Relaxed structures from a DFT study of interstitial H in amorphous In-Ga oxide (In:Ga = 2:1)

They can include metastable forms and reference structures, such as a clean host or a free molecule. Learned potentials proposed many of the starting structures, and made any amorphous part.

A periodic cell (Ga24HIn48O108, charge +1), relaxed in HSE06:
181
Lattice="13.1454 0 0 0 13.1454 0 0 0 13.1454" pbc="T T T"
Ga 4.762 2.753 0.047
In 7.556 0.85 0.152
Ga 10.742 2.651 0.201
O 11.867 6.034 0.323
O 4.649 6.571 0.458
O 9.659 8.2 0.527
O 3.279 11.771 0.489
In 12.048 12.717 0.628
O 11.283 10.719 0.726
O 7.006 5.208 0.846
O 2.296 8.698 0.797
O 8.985 12.67 0.791
O 5.858 12.825 0.771
O 1.474 5.742 0.91
O 7.189 9.968 0.937
O 0.614 0.926 1.018
O 3.73 1.288 0.958
O 9.042 2.2 1.021
O 6.314 2.369 1.032
In 9.172 10.611 1.078
In 7.934 7.088 1.15
O 3.828 3.97 1.265
In 13.035 4.528 1.426
In 5.459 11.017 1.633
O 0.963 10.913 1.774
In 10.915 6.99 1.884
Ga 12.511 9.902 1.921
In 2.293 13.03 1.878
O 11.458 3.106 1.969
In 7.821 3.679 2.046
O 12.803 8.068 2.069
In 5.252 5.675 2.301
O 9.226 5.649 2.447
O 4.396 9.465 2.436
In 5.3 1.072 2.484
O 11.453 0.071 2.607
In 9.251 0.648 2.596
Ga 2.91 3.689 2.814
O 6.676 7.263 2.762
In 2.365 9.576 2.772
In 12.895 1.7 2.89
O 1.115 3.381 2.875
O 9.288 11.354 3.064
O 4.028 12.549 3.144
O 12.164 5.618 3.152
O 6.232 4.149 3.319
O 9.978 8.143 3.346
O 7.144 0.818 3.409
O 8.984 2.823 3.631
O 11.889 10.281 3.613
O 1.357 0.468 3.75
In 10.579 4.142 3.727
O 3.646 5.165 3.671
Ga 0.266 6.927 3.736
O 6.226 11.092 3.729
O 3.922 2.338 3.768
O 1.854 7.936 3.904
In 5.662 8.768 4.004
Ga 10.903 11.851 4.029
In 8.552 6.885 4.275
O 1.569 10.68 4.546
O 12.041 2.663 4.612
Ga 4.64 11.593 4.624
O 9.684 0.274 4.668
Ga 10.884 9.004 4.712
In 8.079 10.879 4.673
O 1.239 5.706 4.864
O 4.743 7.18 4.93
O 7.593 8.799 4.861
In 5.125 3.797 5.001
Ga 0.81 12.275 4.967
In 7.992 1.655 5.133
Ga 2.969 6.531 5.062
O 12.427 7.853 5.131
O 9.871 5.329 5.319
O 4.319 9.934 5.266
In 3.043 1.275 5.364
In 0.369 3.947 5.42
O 12.171 12.518 5.368
O 7.258 5.947 5.549
O 10.145 10.622 5.451
In 1.039 9.069 5.763
In 11.131 1.182 5.963
O 4.242 12.726 6.027
O 6.832 3.132 6.104
O 9.866 8.013 6.091
O 1.837 2.821 6.324
O 4.126 5.227 6.33
Ga 5.707 6.421 6.419
O 1.658 13.1 6.434
In 11.284 6.526 6.485
O 2.477 7.768 6.529
O 4.446 2.362 6.576
O 9.536 2.483 6.641
O 7.54 10.783 6.695
In 8.257 4.536 6.765
O 12.288 4.785 6.847
O 7.316 0.623 6.931
In 8.095 8.789 6.986
O 12.651 9.966 7.05
O 5.915 8.12 7.249
In 3.98 9.14 7.155
In 11.015 11.24 7.243
O 12.352 1.958 7.445
O 2.158 10.446 7.488
Ga 3.112 12.084 7.461
O 10.259 13.098 7.646
Ga 6.029 2.087 7.697
In 3.224 3.934 7.674
In 6.423 12.06 7.823
O 6.5 5.434 7.911
Ga 8.903 1.281 8.005
In 1.025 1.369 8.006
In 11.278 3.568 8.247
O 4.605 11.098 8.204
O 9.548 4.825 8.401
O 11.224 7.047 8.536
Ga 0.663 10.065 8.516
O 9.705 10.179 8.638
O 7.602 2.482 8.716
O 2.557 0.086 8.849
O 8.237 7.671 8.771
O 5.435 0.683 8.952
O 4.838 3.296 8.979
O 2.171 5.378 8.975
O 2.111 2.769 9.097
H 10.199 9.455 9.068
Ga 9.557 6.487 9.205
O 3.931 8.528 9.197
In 6.142 7.738 9.298
O 0.713 8.389 9.258
O 10.094 2.028 9.434
Ga 5.921 4.686 9.474
O 12.963 11.293 9.54
O 7.653 12.224 9.565
In 2.437 7.256 9.742
O 12.47 4.042 9.885
Ga 12.299 7.621 9.917
Ga 1.149 4.216 9.986
In 3.738 1.692 10.052
O 6.371 9.622 10.09
Ga 8.966 11.1 10.168
O 0.091 1.067 10.264
O 5.22 6.234 10.303
In 4.385 10.39 10.314
Ga 6.387 0.229 10.521
In 11.221 0.664 10.475
In 1.357 12.475 10.496
In 8.549 3.006 10.583
O 7.265 4.557 10.711
O 11.064 8.812 10.693
O 10.492 11.929 10.81
O 2.411 10.713 10.855
O 9.927 6.45 11.007
O 13.085 6.438 11.067
O 7.774 1.168 11.318
O 5.217 12.114 11.287
In 11.998 10.527 11.403
O 2.531 0.727 11.615
O 1.832 3.726 11.625
In 11.555 5.021 11.601
O 8.794 9.903 11.61
O 5.052 1.481 11.722
O 2.617 7.062 11.812
Ga 9.574 8.121 11.776
O 9.988 3.659 11.966
O 4.686 4.154 11.986
In 6.177 5.664 12.142
In 6.763 9.425 12.113
In 0.8 1.95 12.199
O 7.477 7.447 12.236
O 4.69 9.411 12.338
O 0.176 11.967 12.261
O 0.099 9.226 12.463
O 11.292 1.046 12.551
Ga 4.228 13.106 12.641
In 2.984 5.116 12.749
O 12.55 3.413 12.81
In 1.755 10.479 12.857
In 0.56 7.32 13.032
Ga 3.739 8.043 13.034

A periodic cell (Ga24HIn48O108, charge -1), relaxed in r2SCAN:
181
Lattice="13.1454 0 0 0 13.1454 0 0 0 13.1454" pbc="T T T"
Ga 4.751 2.733 0.037
In 7.53 0.833 0.112
Ga 10.724 2.64 0.185
O 11.866 6.015 0.314
O 4.662 6.555 0.457
O 9.693 8.199 0.525
O 3.358 11.726 0.598
In 12.032 12.735 0.638
O 11.232 10.758 0.668
O 8.96 12.649 0.744
O 2.308 8.66 0.83
O 5.856 12.769 0.809
O 7.012 5.219 0.855
O 1.495 5.695 0.879
O 7.239 9.842 0.915
O 0.605 0.91 1.009
O 3.716 1.245 0.972
O 9.017 2.181 0.996
O 6.303 2.345 1.028
In 9.171 10.594 1.077
O 3.827 3.952 1.228
In 7.948 7.117 1.169
In 13.03 4.5 1.411
In 5.409 10.833 1.41
Ga 12.559 9.824 1.746
O 1.005 10.934 1.82
O 11.426 3.096 1.931
In 10.925 6.969 1.898
In 2.275 13.015 1.925
In 7.829 3.686 2.029
O 12.84 7.993 2.133
In 5.255 5.704 2.325
O 4.389 9.371 2.427
In 5.309 1.024 2.493
O 9.234 5.633 2.461
O 11.419 0.09 2.593
In 9.225 0.626 2.583
O 1.127 3.336 2.757
Ga 2.908 3.678 2.791
O 6.696 7.275 2.79
In 2.371 9.545 2.839
In 12.871 1.71 2.887
O 9.283 11.405 3.035
O 12.151 5.583 3.15
O 6.253 4.168 3.312
O 9.954 8.164 3.314
O 7.147 0.777 3.439
O 11.869 10.271 3.457
O 3.901 12.761 3.46
O 8.979 2.822 3.615
O 3.617 5.175 3.632
O 6.184 11.061 3.617
O 1.281 0.462 3.723
O 3.988 2.379 3.717
In 10.562 4.165 3.729
Ga 0.275 6.878 3.749
O 1.882 7.874 3.938
In 5.681 8.779 4.033
Ga 10.939 11.848 4
In 8.555 6.931 4.346
O 11.997 2.7 4.566
Ga 10.911 9.041 4.647
O 1.539 10.628 4.553
In 8.064 10.91 4.617
O 9.693 0.294 4.676
Ga 4.719 11.584 4.667
O 1.208 5.643 4.881
O 4.738 7.152 4.893
O 7.617 8.829 4.895
In 5.139 3.798 4.988
Ga 0.84 12.254 4.954
In 8.016 1.677 5.135
Ga 2.955 6.473 5.06
O 12.434 7.869 5.097
O 4.253 9.922 5.238
In 3.17 1.18 5.265
O 12.204 12.534 5.311
O 9.87 5.352 5.356
O 10.187 10.653 5.416
O 7.232 5.911 5.548
In 0.326 3.868 5.565
In 1.056 9.021 5.8
In 11.165 1.196 5.959
O 9.882 8.047 6.045
O 2.003 2.838 6.057
O 6.848 3.16 6.108
O 4.514 12.639 6.189
O 4.13 5.197 6.319
O 1.864 13.03 6.337
Ga 5.693 6.432 6.406
O 4.511 2.283 6.54
In 11.3 6.599 6.486
O 2.493 7.694 6.56
O 7.388 10.849 6.565
O 9.575 2.55 6.656
In 8.255 4.557 6.806
O 7.352 0.667 6.933
O 12.312 4.902 6.915
In 8.283 9.004 7.103
O 12.649 9.901 7.063
O 12.516 2.229 7.204
O 5.908 8.135 7.208
In 3.988 9.103 7.164
In 11.041 11.254 7.296
O 2.149 10.389 7.491
Ga 3.155 12.017 7.472
O 10.291 0.039 7.631
In 3.182 3.796 7.573
Ga 6.045 2.08 7.688
In 6.324 12.113 7.736
Ga 8.914 1.311 7.992
O 6.434 5.474 7.97
H 12.864 12.706 7.965
In 0.813 1.018 8.063
In 11.263 3.598 8.209
O 4.595 11.008 8.271
O 9.589 10.21 8.403
O 9.509 4.806 8.48
Ga 0.655 9.976 8.525
O 11.228 7.026 8.563
O 7.603 2.522 8.702
O 8.23 7.643 8.747
O 2.008 2.578 8.949
O 2.198 5.237 8.95
O 2.591 13.083 8.91
O 5.441 0.664 8.951
O 4.777 3.244 8.965
Ga 9.557 6.503 9.22
In 6.143 7.63 9.224
O 0.762 8.271 9.212
O 3.924 8.472 9.214
O 10.117 2.049 9.424
Ga 5.814 4.65 9.505
O 7.612 12.148 9.518
In 2.482 7.124 9.718
O 13.02 11.037 9.746
Ga 1.16 4.035 9.899
O 12.473 3.989 9.875
Ga 12.338 7.583 9.909
In 3.689 1.603 10.022
Ga 8.998 10.973 9.966
O 6.348 9.519 10.071
O 0.072 0.987 10.337
O 5.127 6.215 10.328
In 4.402 10.331 10.335
Ga 6.423 0.151 10.489
In 11.173 0.611 10.457
In 1.351 12.354 10.53
In 8.554 3.042 10.556
O 7.221 4.561 10.688
O 10.475 11.86 10.719
O 11.207 8.695 10.876
O 9.918 6.392 11.02
O 2.454 10.611 10.982
O 13.142 6.416 11.085
O 7.779 1.162 11.269
O 5.239 12.071 11.316
O 1.908 3.6 11.54
O 8.85 9.832 11.503
In 11.929 10.492 11.537
O 2.539 0.615 11.641
In 11.582 5 11.58
O 5.032 1.458 11.726
O 2.637 7.08 11.822
Ga 9.646 8.08 11.775
O 9.975 3.669 11.97
O 4.705 4.131 11.955
In 6.849 9.369 12.046
In 0.805 1.889 12.209
In 6.178 5.663 12.15
O 7.503 7.39 12.232
O 0.193 11.931 12.324
O 11.242 1.026 12.533
O 4.781 9.466 12.52
In 2.985 5.082 12.697
Ga 4.228 13.088 12.655
O 12.566 3.391 12.774
O 13.122 9.264 12.882
In 0.574 7.292 13.048
In 1.775 10.474 12.951
Ga 3.767 8.044 13.069

A periodic cell (Ga24HIn48O108, charge -1), relaxed in HSE06:
181
Lattice="13.1454 0 0 0 13.1454 0 0 0 13.1454" pbc="T T T"
Ga 4.732 2.734 0.049
In 7.5 0.838 0.136
Ga 10.71 2.639 0.189
O 11.854 6.008 0.307
O 4.636 6.54 0.472
O 9.682 8.161 0.513
O 3.336 11.738 0.607
In 12.044 12.738 0.639
O 11.215 10.769 0.665
O 2.314 8.668 0.819
O 8.927 12.68 0.787
O 5.835 12.763 0.821
O 6.989 5.187 0.865
O 1.463 5.705 0.854
O 7.255 9.91 0.88
O 0.605 0.911 1.001
O 3.709 1.232 0.996
O 8.994 2.201 1.002
O 6.277 2.334 1.046
In 9.164 10.643 1.106
O 3.783 3.928 1.216
In 7.96 7.051 1.163
In 13.02 4.499 1.401
In 5.399 10.817 1.377
Ga 12.546 9.825 1.737
O 0.995 10.916 1.82
O 11.421 3.095 1.932
In 10.919 6.966 1.89
In 2.276 13.027 1.93
In 7.789 3.668 2.05
O 12.814 7.996 2.13
In 5.248 5.737 2.347
In 5.298 1.006 2.503
O 9.226 5.651 2.452
O 4.372 9.43 2.47
O 11.419 0.097 2.582
In 9.23 0.659 2.586
O 1.121 3.333 2.728
Ga 2.901 3.679 2.794
O 6.69 7.303 2.758
In 2.351 9.539 2.825
In 12.872 1.717 2.88
O 12.142 5.585 3.133
O 9.275 11.41 3.06
O 6.227 4.192 3.321
O 9.957 8.156 3.314
O 7.149 0.826 3.433
O 11.854 10.279 3.446
O 3.898 12.782 3.495
O 8.973 2.849 3.62
O 3.594 5.194 3.602
O 6.191 11.069 3.637
O 1.263 0.451 3.703
O 3.979 2.389 3.737
In 10.566 4.166 3.724
Ga 0.259 6.877 3.746
O 1.863 7.874 3.916
In 5.671 8.782 4.043
Ga 10.937 11.86 3.995
In 8.555 6.939 4.334
O 12.019 2.712 4.566
Ga 10.914 9.044 4.629
O 1.535 10.626 4.552
In 8.056 10.88 4.618
O 9.715 0.33 4.657
Ga 4.719 11.581 4.673
O 1.199 5.641 4.87
O 4.739 7.135 4.86
O 7.605 8.817 4.902
In 5.151 3.78 4.996
Ga 2.947 6.481 5.027
Ga 0.849 12.259 4.953
In 8.032 1.674 5.138
O 12.432 7.873 5.099
In 3.188 1.187 5.286
O 9.873 5.361 5.333
O 4.285 9.924 5.272
O 12.21 12.54 5.305
O 10.19 10.651 5.408
O 7.24 5.92 5.533
In 0.336 3.873 5.582
In 1.049 9.027 5.787
In 11.185 1.205 5.955
O 9.891 8.05 6.034
O 2.007 2.842 6.091
O 6.87 3.149 6.103
O 4.526 12.63 6.205
O 4.141 5.178 6.299
O 1.882 13.039 6.327
Ga 5.691 6.417 6.388
O 4.531 2.282 6.543
In 11.291 6.594 6.473
O 2.487 7.711 6.522
O 7.42 10.836 6.579
O 9.59 2.545 6.653
In 8.258 4.568 6.779
O 7.364 0.657 6.933
O 12.298 4.901 6.902
In 8.329 9.009 7.102
O 12.669 9.938 7.057
O 12.518 2.235 7.213
O 5.85 8.094 7.215
In 3.97 9.1 7.177
In 11.036 11.254 7.269
O 2.163 10.4 7.499
Ga 3.172 12.021 7.484
O 10.303 0.032 7.594
In 3.206 3.799 7.585
Ga 6.067 2.065 7.692
In 6.337 12.098 7.73
O 6.459 5.435 7.938
Ga 8.938 1.309 7.979
H 12.903 12.738 8
In 0.835 1.04 8.062
In 11.266 3.602 8.21
O 4.609 11.008 8.287
O 9.528 4.829 8.428
O 9.618 10.212 8.398
O 11.223 7.049 8.542
Ga 0.666 9.986 8.521
O 7.622 2.49 8.711
O 8.218 7.639 8.711
O 2.601 13.092 8.913
O 5.46 0.656 8.958
O 2.029 2.581 8.965
O 4.793 3.238 8.964
O 2.204 5.241 8.952
Ga 9.557 6.512 9.197
In 6.136 7.636 9.213
O 0.76 8.274 9.198
O 3.898 8.474 9.224
O 10.126 2.025 9.431
Ga 5.856 4.638 9.485
O 7.61 12.106 9.523
In 2.467 7.127 9.722
O 13.061 11.04 9.759
Ga 1.167 4.037 9.899
O 12.478 4.014 9.862
Ga 12.336 7.584 9.89
In 3.713 1.592 10.023
Ga 9.02 10.959 9.964
O 6.315 9.486 10.108
O 5.179 6.198 10.306
In 4.403 10.333 10.345
O 0.071 0.994 10.379
Ga 6.433 0.111 10.486
In 11.185 0.616 10.491
In 1.363 12.37 10.539
In 8.546 2.99 10.573
O 7.217 4.503 10.71
O 10.491 11.857 10.714
O 11.239 8.71 10.875
O 9.927 6.412 10.993
O 2.475 10.639 11.011
O 13.121 6.43 11.085
O 7.755 1.132 11.296
O 5.223 12.081 11.32
O 8.846 9.784 11.459
In 11.953 10.502 11.527
O 2.539 0.631 11.639
O 1.879 3.626 11.555
In 11.582 4.992 11.578
O 5.008 1.467 11.747
O 2.644 7.074 11.813
Ga 9.697 8.087 11.776
O 9.983 3.653 11.949
O 4.684 4.137 11.971
In 6.864 9.321 12.059
In 0.82 1.905 12.218
In 6.167 5.63 12.153
O 7.455 7.349 12.269
O 0.192 11.926 12.33
O 11.199 1.009 12.559
O 4.801 9.458 12.565
In 2.974 5.085 12.712
Ga 4.217 13.094 12.664
O 12.551 3.379 12.777
O 13.12 9.267 12.889
In 0.553 7.294 13.036
In 1.771 10.477 12.959
Ga 3.765 8.033 13.063

A periodic cell (Ga24HIn48O108, charge -1), relaxed in r2SCAN:
181
Lattice="13.1454 0 0 0 13.1454 0 0 0 13.1454" pbc="T T T"
Ga 4.733 2.711 0.037
In 7.588 0.813 0.118
Ga 10.72 2.634 0.155
O 11.843 6.017 0.337
O 9.68 8.196 0.528
O 3.326 11.69 0.499
O 4.631 6.52 0.584
In 11.873 12.763 0.567
O 11.219 10.742 0.682
O 5.896 12.783 0.744
O 2.295 8.644 0.848
O 9.072 12.666 0.761
O 3.706 1.189 0.944
O 6.993 5.195 0.879
O 1.459 5.684 0.935
O 7.195 9.95 0.904
O 0.538 0.868 1.012
O 9.022 2.176 0.999
O 6.292 2.325 1.021
In 9.153 10.59 1.116
O 3.721 3.84 1.202
In 7.979 7.038 1.15
In 12.998 4.483 1.444
In 5.388 10.943 1.529
Ga 12.568 9.845 1.75
O 1.031 10.918 1.822
O 11.409 3.07 1.929
In 10.921 6.98 1.916
In 2.243 12.959 1.86
In 7.776 3.654 2.035
O 12.831 8.003 2.125
O 4.439 9.341 2.398
In 5.302 0.979 2.462
O 9.245 5.629 2.474
In 5.263 5.828 2.505
O 11.381 0.101 2.585
In 9.23 0.655 2.641
O 1.087 3.307 2.808
Ga 2.885 3.585 2.792
O 6.808 7.328 2.813
In 2.422 9.559 2.833
In 12.861 1.668 2.9
O 9.284 11.414 3.08
O 4.01 12.45 3.106
O 12.135 5.581 3.171
O 6.228 4.187 3.339
O 9.971 8.192 3.329
O 7.144 0.768 3.442
O 11.884 10.282 3.468
O 8.954 2.788 3.621
O 1.405 0.467 3.742
O 3.968 2.256 3.712
In 10.53 4.152 3.723
O 3.586 5.064 3.659
Ga 0.272 6.897 3.724
O 6.223 11.059 3.694
O 1.89 7.887 3.906
In 5.745 8.815 4.043
Ga 10.947 11.85 4.011
In 8.573 6.963 4.348
O 11.96 2.671 4.568
O 1.591 10.644 4.571
Ga 4.649 11.569 4.616
O 4.774 7.075 4.689
Ga 10.93 9.064 4.665
In 8.09 10.99 4.7
O 9.668 0.259 4.799
O 1.187 5.685 4.871
O 7.663 8.882 4.946
Ga 0.853 12.254 4.935
In 5.08 3.754 4.981
Ga 2.951 6.463 5.022
O 12.441 7.882 5.08
In 7.984 1.672 5.177
O 4.271 9.896 5.216
O 12.236 12.599 5.187
In 3.002 1.258 5.335
O 9.852 5.343 5.363
In 0.273 3.909 5.511
O 10.261 10.683 5.498
O 7.237 5.984 5.563
In 1.08 9.002 5.777
In 11.224 1.16 6.035
O 2.02 3.002 5.974
O 4.192 12.691 6.013
O 6.832 3.209 6.107
O 9.909 8.071 6.063
O 4.126 5.248 6.306
Ga 5.658 6.444 6.361
O 1.619 13.088 6.45
In 11.303 6.616 6.48
O 2.551 7.703 6.506
O 4.445 2.332 6.55
O 7.399 10.89 6.636
O 9.582 2.422 6.696
In 8.193 4.622 6.83
O 7.111 0.716 6.894
O 12.311 4.936 6.914
In 8.303 9.031 7.106
O 12.721 9.783 7.108
O 12.578 2.343 7.168
O 5.854 8.128 7.162
In 3.985 9.15 7.161
In 11.165 11.141 7.425
O 2.157 10.396 7.482
Ga 3.077 12.057 7.463
In 3.141 3.871 7.576
Ga 5.957 2.105 7.697
In 6.367 12.125 7.862
O 11.726 13.084 7.946
O 6.401 5.518 7.988
In 0.674 1.022 8.127
Ga 8.783 1.395 8.08
In 11.256 3.64 8.212
O 4.571 11.085 8.223
H 9.268 13.074 8.192
O 9.5 4.853 8.449
O 9.566 10.274 8.437
O 11.251 7.046 8.572
Ga 0.736 9.916 8.577
O 7.522 2.613 8.712
O 8.226 7.662 8.716
O 1.967 2.612 8.913
O 2.478 13.1 8.897
O 5.371 0.697 8.98
O 4.724 3.286 8.97
O 2.177 5.265 8.968
Ga 9.568 6.544 9.21
In 6.132 7.621 9.195
O 3.922 8.501 9.191
O 0.831 8.243 9.299
O 10.114 2.148 9.428
Ga 5.787 4.667 9.521
O 12.993 11.073 9.65
O 7.471 12.074 9.693
In 2.583 7.098 9.797
O 12.453 4.013 9.885
Ga 1.137 4.053 9.906
Ga 12.372 7.566 9.925
In 3.601 1.659 10.026
Ga 8.938 10.977 10.028
O 6.342 9.498 10.065
In 11.173 0.529 10.19
O 0.069 0.96 10.251
O 5.067 6.235 10.326
In 4.388 10.316 10.329
Ga 6.312 0.213 10.557
In 8.534 3.084 10.595
In 1.342 12.334 10.555
O 7.181 4.593 10.716
O 10.432 11.854 10.76
O 11.22 8.702 10.856
O 2.391 10.553 10.912
O 9.89 6.419 11.016
O 13.127 6.401 11.127
O 7.732 1.204 11.272
O 5.12 12.081 11.289
O 1.879 3.557 11.532
O 8.821 9.799 11.52
In 11.93 10.498 11.509
O 2.475 0.635 11.639
In 11.554 5.016 11.599
O 4.986 1.462 11.694
Ga 9.667 8.103 11.78
O 2.635 7.024 11.887
O 9.93 3.727 12.017
O 4.668 4.132 11.971
In 6.802 9.359 12.072
In 0.698 1.864 12.192
In 6.107 5.668 12.196
O 7.425 7.377 12.271
O 0.155 11.924 12.317
O 11.302 1.081 12.383
O 4.719 9.385 12.423
Ga 4.172 13.08 12.626
O 12.548 3.418 12.781
In 2.927 5.027 12.751
O 13.114 9.257 12.865
In 1.769 10.426 12.919
In 0.559 7.281 13.084
Ga 3.771 8.006 13.131

A periodic cell (Ga24HIn48O108, charge -1), relaxed in HSE06:
181
Lattice="13.1454 0 0 0 13.1454 0 0 0 13.1454" pbc="T T T"
Ga 4.707 2.704 0.042
In 7.559 0.827 0.145
Ga 10.71 2.628 0.157
O 11.831 6.006 0.336
O 9.672 8.163 0.517
O 3.314 11.692 0.507
O 4.619 6.505 0.616
In 11.908 12.767 0.57
O 11.204 10.761 0.682
O 2.308 8.643 0.832
O 9.021 12.695 0.814
O 5.882 12.782 0.755
O 7.01 5.174 0.875
O 1.427 5.689 0.908
O 7.208 10 0.873
O 0.549 0.871 1.009
O 3.704 1.166 0.957
O 9 2.197 1.004
O 6.261 2.323 1.036
In 7.984 7.001 1.145
In 9.145 10.637 1.139
O 3.635 3.787 1.172
In 12.987 4.481 1.437
In 5.406 10.946 1.544
Ga 12.557 9.847 1.74
O 1.029 10.902 1.821
O 11.405 3.068 1.928
In 10.912 6.978 1.912
In 2.25 12.961 1.865
In 7.739 3.643 2.053
O 12.808 8.006 2.122
O 4.432 9.392 2.443
In 5.29 0.974 2.471
O 9.246 5.651 2.481
O 11.382 0.111 2.57
In 9.237 0.692 2.645
In 5.255 5.886 2.555
O 1.072 3.31 2.8
Ga 2.872 3.586 2.795
O 6.816 7.36 2.796
In 2.408 9.547 2.813
In 12.861 1.674 2.896
O 9.281 11.403 3.105
O 4.015 12.461 3.117
O 12.127 5.583 3.157
O 6.196 4.216 3.335
O 9.977 8.189 3.333
O 7.143 0.817 3.435
O 11.876 10.292 3.457
O 8.947 2.813 3.625
O 3.568 5.07 3.64
O 1.403 0.465 3.733
O 3.957 2.262 3.725
In 10.529 4.16 3.717
Ga 0.256 6.898 3.72
O 6.231 11.069 3.714
O 1.872 7.888 3.887
Ga 10.945 11.862 4.005
In 5.741 8.823 4.066
In 8.572 6.974 4.335
O 11.975 2.684 4.568
O 4.769 7.066 4.647
O 1.593 10.646 4.569
Ga 4.641 11.568 4.619
Ga 10.938 9.071 4.652
In 8.089 10.96 4.705
O 9.689 0.286 4.774
O 1.177 5.685 4.861
Ga 0.862 12.261 4.937
In 5.088 3.74 4.98
Ga 2.939 6.464 4.999
O 7.655 8.874 4.966
O 12.442 7.886 5.083
In 7.998 1.665 5.182
O 12.242 12.611 5.171
O 9.846 5.355 5.346
O 4.309 9.905 5.256
In 3 1.271 5.352
In 0.281 3.913 5.519
O 7.231 5.992 5.537
O 10.274 10.687 5.5
In 1.077 9.009 5.76
In 11.243 1.166 6.028
O 2.02 3.009 5.999
O 4.168 12.695 6.006
O 6.853 3.201 6.096
O 9.925 8.079 6.054
O 4.133 5.236 6.283
Ga 5.654 6.428 6.349
O 4.46 2.338 6.548
In 11.296 6.612 6.469
O 2.545 7.718 6.472
O 1.615 13.105 6.451
O 9.596 2.391 6.695
O 7.443 10.884 6.654
In 8.189 4.641 6.799
O 7.108 0.702 6.891
O 12.288 4.928 6.891
In 8.369 9.046 7.113
O 12.744 9.809 7.1
O 12.575 2.339 7.186
O 5.791 8.087 7.169
In 3.967 9.147 7.177
In 11.182 11.151 7.409
O 2.17 10.404 7.492
Ga 3.088 12.061 7.471
In 3.162 3.871 7.583
Ga 5.97 2.091 7.698
In 6.39 12.109 7.869
O 11.732 13.077 7.937
O 6.423 5.486 7.96
In 0.675 1.025 8.137
Ga 8.799 1.391 8.084
In 11.258 3.642 8.213
O 4.586 11.092 8.229
H 9.264 13.061 8.216
O 9.513 4.87 8.395
O 9.605 10.282 8.439
O 11.246 7.06 8.555
Ga 0.746 9.918 8.573
O 7.529 2.583 8.724
O 8.22 7.657 8.68
O 1.984 2.609 8.92
O 2.469 13.101 8.897
O 5.379 0.692 8.988
O 4.736 3.285 8.967
O 2.186 5.267 8.964
Ga 9.567 6.545 9.189
In 6.131 7.627 9.183
O 3.897 8.502 9.203
O 0.824 8.242 9.29
O 10.119 2.142 9.438
Ga 5.824 4.657 9.505
O 13.029 11.07 9.665
O 7.476 12.053 9.698
In 2.563 7.1 9.796
Ga 1.145 4.05 9.896
O 12.46 4.042 9.87
Ga 12.365 7.566 9.914
In 3.616 1.647 10.021
Ga 8.959 10.974 10.028
O 6.324 9.476 10.081
In 11.177 0.532 10.207
O 0.064 0.959 10.262
O 5.123 6.223 10.309
In 4.392 10.308 10.344
Ga 6.314 0.19 10.559
In 8.526 3.042 10.615
In 1.355 12.34 10.566
O 7.181 4.544 10.733
O 10.449 11.851 10.758
O 11.245 8.716 10.86
O 2.41 10.573 10.937
O 9.901 6.435 10.991
O 13.103 6.418 11.134
O 7.711 1.183 11.301
O 5.113 12.082 11.293
O 1.857 3.578 11.533
O 8.815 9.765 11.484
In 11.953 10.506 11.501
O 2.472 0.65 11.632
In 11.558 5.007 11.601
O 4.965 1.461 11.703
Ga 9.704 8.108 11.78
O 2.648 7.003 11.873
O 9.944 3.71 11.996
O 4.656 4.139 11.995
In 6.81 9.328 12.076
In 0.721 1.877 12.195
In 6.107 5.638 12.202
O 7.383 7.353 12.3
O 0.164 11.916 12.321
O 11.268 1.06 12.403
O 4.733 9.361 12.429
Ga 4.173 13.074 12.637
O 12.542 3.4 12.783
In 2.913 5.024 12.757
O 13.114 9.262 12.879
In 1.775 10.422 12.926
In 0.535 7.283 13.08
Ga 3.774 7.981 13.115
